Relaxed structures: Pnma LaScO3(001) on Fm-3m PbS(110)

1 cell of LaScO3(001) on 2 of PbS(110), with [100] along [001]; the film is strained by +4.0% and +2.7% in the plane and −2.4% along its normal. The learned potential PET-MAD placed the film on the substrate, for up to three pairs of terminations. DFT then relaxed up to 6 Å on each side of the interface, with the rest of the substrate held and the rest of the film rigid, and the same atoms of each slab alone.

The strained slab of Pnma LaScO3(001) alone (14 La, 42 O and 14 Sc atoms), relaxed in r2SCAN+rVV10:
70
Lattice="0 5.9444 0 -8.4066 0 0 0 0 32" pbc="T T F"
O -5.448 5.304 6.91
O -0.884 5.303 6.912
O -3.166 1.052 7.566
La -7.367 4.188 7.642
La -3.166 4.599 7.676
Sc -1.078 1.149 7.819
Sc -5.253 1.15 7.819
O -7.369 1.6 8.035
O -4.841 3.104 8.767
O -1.496 3.102 8.767
O -4.982 0.235 9.541
O -1.348 0.235 9.542
O -7.37 4.53 9.915
La -3.164 1.678 10.33
Sc -5.271 4.299 10.467
Sc -1.062 4.297 10.466
La -7.368 1.034 10.58
O -3.167 4.121 10.957
O -5.739 2.584 11.605
O -0.591 2.58 11.599
O -5.754 5.538 12.106
O -0.594 5.526 12.113
O -3.16 1.108 12.681
La -7.373 4.005 13.13
Sc -5.264 1.33 13.233
Sc -1.06 1.329 13.236
La -3.161 4.601 13.34
O -7.375 1.547 13.788
O -4.785 3.074 14.366
O -1.533 3.079 14.358
O -4.78 0.099 14.869
O -1.53 0.107 14.879
O -7.373 4.516 15.448
La -3.158 1.631 15.896
Sc -5.267 4.304 16.002
Sc -1.063 4.304 16
La -7.37 1.033 16.105
O -3.161 4.08 16.556
O -5.746 2.562 17.13
O -0.594 2.553 17.124
O -5.754 5.538 17.639
O -0.594 5.526 17.647
O -3.16 1.108 18.215
La -7.373 4.005 18.664
Sc -5.264 1.33 18.767
Sc -1.06 1.329 18.77
La -3.161 4.601 18.874
O -7.375 1.547 19.322
O -4.785 3.074 19.899
O -1.533 3.079 19.892
O -4.768 0.077 20.39
O -1.559 0.079 20.397
O -7.368 4.503 21.012
La -3.164 1.637 21.412
Sc -5.268 4.316 21.534
Sc -1.06 4.315 21.533
La -7.369 0.983 21.679
O -3.164 4.059 22.097
O -5.567 2.442 22.469
O -0.767 2.438 22.469
O -5.72 5.514 23.216
O -0.609 5.51 23.218
O -3.164 1.047 23.992
Sc -5.279 1.522 24.186
Sc -1.049 1.521 24.188
La -7.366 4.012 24.346
La -3.162 4.412 24.36
O -7.367 1.619 24.462
O -5.084 3.32 25.092
O -1.241 3.318 25.094

The interface (14 La, 42 O, 22 Pb, 22 S and 14 Sc atoms), relaxed in r2SCAN+rVV10:
114
Lattice="0 5.9444 0 -8.4066 0 0 0 0 56" pbc="T T F"
Pb -8.405 0.223 7.276
Pb -4.202 0.223 7.276
S -4.206 2.885 7.351
S -0.003 2.885 7.351
S -6.305 0.034 9.125
S -2.101 0.034 9.125
Pb -6.307 3.016 9.194
Pb -2.104 3.016 9.194
Pb -4.205 0.081 11.496
Pb -0.002 0.081 11.496
S -8.404 2.871 11.524
S -4.201 2.871 11.524
S -6.305 0 13.519
S -2.102 0 13.519
Pb -6.305 2.972 13.519
Pb -2.102 2.972 13.519
Pb -4.203 0 15.621
Pb 0 0 15.621
S -4.203 2.972 15.621
S 0 2.972 15.621
S -6.305 0 17.722
S -2.102 0 17.722
Pb -6.305 2.972 17.722
Pb -2.102 2.972 17.722
Pb -4.203 0 19.824
Pb 0 0 19.824
S -4.203 2.972 19.824
S 0 2.972 19.824
S -6.305 0 21.926
S -2.102 0 21.926
Pb -6.305 2.972 21.926
Pb -2.102 2.972 21.926
Pb -0.003 5.925 24.049
Pb -4.162 0.018 24.059
S -4.08 2.987 24.215
S -0.045 2.974 24.193
S -6.317 0.056 25.836
Pb -2.012 3.007 26.103
S -2.112 5.932 26.148
Pb -6.188 2.842 26.46
Pb -4.327 5.177 27.986
Pb -8.214 0.581 28.094
S -7.814 4.001 28.738
S -4.982 1.603 28.844
O -4.064 4.81 30.158
O -8.217 0.839 30.328
O -2.05 2.484 30.97
Sc -0.002 2.71 31.158
Sc -4.043 2.96 31.171
La -6.341 5.521 31.168
La -2.143 0.04 31.303
O -6.238 3.13 31.66
O -0.38 4.588 32.235
O -3.897 1.316 32.565
O -3.562 4.296 32.62
O -0.184 1.686 32.934
O -6.277 5.904 33.45
La -1.945 3.052 33.841
La -6.282 2.508 33.997
Sc -4.171 5.727 33.993
Sc -8.358 5.778 33.966
O -2.035 5.66 34.454
O -7.964 3.995 35.042
O -4.703 4.047 35.154
O -7.893 1.046 35.596
O -4.646 1.058 35.589
O -2.052 2.572 36.164
La -6.264 5.47 36.613
Sc -8.358 2.794 36.719
Sc -4.155 2.794 36.717
La -2.053 0.121 36.823
O -6.266 3.012 37.272
O -3.676 4.539 37.849
O -0.425 4.544 37.842
O -3.672 1.563 38.353
O -0.421 1.572 38.362
O -6.265 0.036 38.932
La -2.05 3.095 39.38
Sc -8.361 5.769 39.483
Sc -4.159 5.768 39.485
La -6.262 2.497 39.589
O -2.053 5.544 40.039
O -7.892 4.018 40.607
O -4.637 4.027 40.613
O -7.893 1.046 41.13
O -4.646 1.058 41.123
O -2.052 2.572 41.698
La -6.264 5.47 42.147
Sc -8.358 2.794 42.253
Sc -4.155 2.794 42.25
La -2.053 0.121 42.357
O -6.266 3.012 42.805
O -3.676 4.539 43.383
O -0.425 4.544 43.376
O -3.605 1.55 43.836
O -0.414 1.587 43.921
O -6.3 5.919 44.443
La -2.037 3.101 44.963
Sc -8.336 5.796 45.009
Sc -4.168 5.762 44.99
La -6.29 2.58 45.112
O -2.054 5.568 45.571
O -8.07 3.922 46.018
O -4.833 1.228 46.332
O -4.544 4.158 46.288
O -7.959 1 46.788
O -2.051 2.538 47.467
La -1.841 0.043 47.83
Sc -4.257 2.399 47.786
Sc -8.271 3.017 47.766
La -6.125 5.513 47.808
O -6.203 3.051 48.134
O -4.044 0.604 48.71
O -0.064 4.783 48.658

The strained slab of Pnma LaScO3(001) alone (14 La, 42 O and 14 Sc atoms), relaxed in r2SCAN+rVV10:
70
Lattice="0 5.9444 0 -8.4066 0 0 0 0 32" pbc="T T F"
O -8.227 0.825 6.823
O -4.238 4.99 6.786
O -2.102 2.544 7.362
La -6.452 5.561 7.649
La -2.179 0.083 7.704
Sc -0.033 2.585 7.713
Sc -4.043 3.188 7.709
O -6.259 3.061 8.018
O -0.354 4.593 8.697
O -3.818 1.458 9.186
O -3.477 4.373 9.162
O -0.232 1.67 9.458
O -6.26 0.005 9.93
La -1.994 3.026 10.377
La -6.263 2.503 10.51
Sc -8.374 5.754 10.473
Sc -4.146 5.785 10.498
O -2.013 5.66 11.017
O -7.923 3.999 11.552
O -4.689 4.044 11.642
O -7.885 1.055 12.113
O -4.638 1.068 12.105
O -2.045 2.581 12.681
La -6.257 5.479 13.13
Sc -8.35 2.803 13.236
Sc -4.148 2.804 13.233
La -2.045 0.13 13.34
O -6.259 3.021 13.788
O -3.669 4.548 14.365
O -0.417 4.553 14.358
O -3.664 1.572 14.869
O -0.414 1.581 14.879
O -6.257 0.045 15.448
La -2.042 3.104 15.896
Sc -8.353 5.778 16
Sc -4.151 5.777 16.002
La -6.254 2.506 16.105
O -2.045 5.554 16.556
O -7.885 4.027 17.124
O -4.63 4.036 17.13
O -7.885 1.055 17.646
O -4.638 1.068 17.639
O -2.045 2.581 18.214
La -6.257 5.479 18.663
Sc -8.35 2.803 18.769
Sc -4.148 2.804 18.767
La -2.045 0.13 18.873
O -6.259 3.021 19.322
O -3.669 4.548 19.899
O -0.417 4.553 19.892
O -3.597 1.559 20.352
O -0.407 1.597 20.437
O -6.292 5.929 20.959
La -2.029 3.11 21.479
Sc -8.328 5.806 21.525
Sc -4.161 5.771 21.507
La -6.282 2.589 21.628
O -2.046 5.577 22.087
O -8.063 3.931 22.534
O -4.825 1.238 22.849
O -4.536 4.167 22.804
O -7.951 1.01 23.305
O -2.043 2.547 23.984
La -1.834 0.053 24.346
Sc -4.249 2.408 24.303
Sc -8.263 3.026 24.282
La -6.117 5.522 24.325
O -6.195 3.06 24.651
O -4.036 0.614 25.226
O -0.056 4.792 25.175
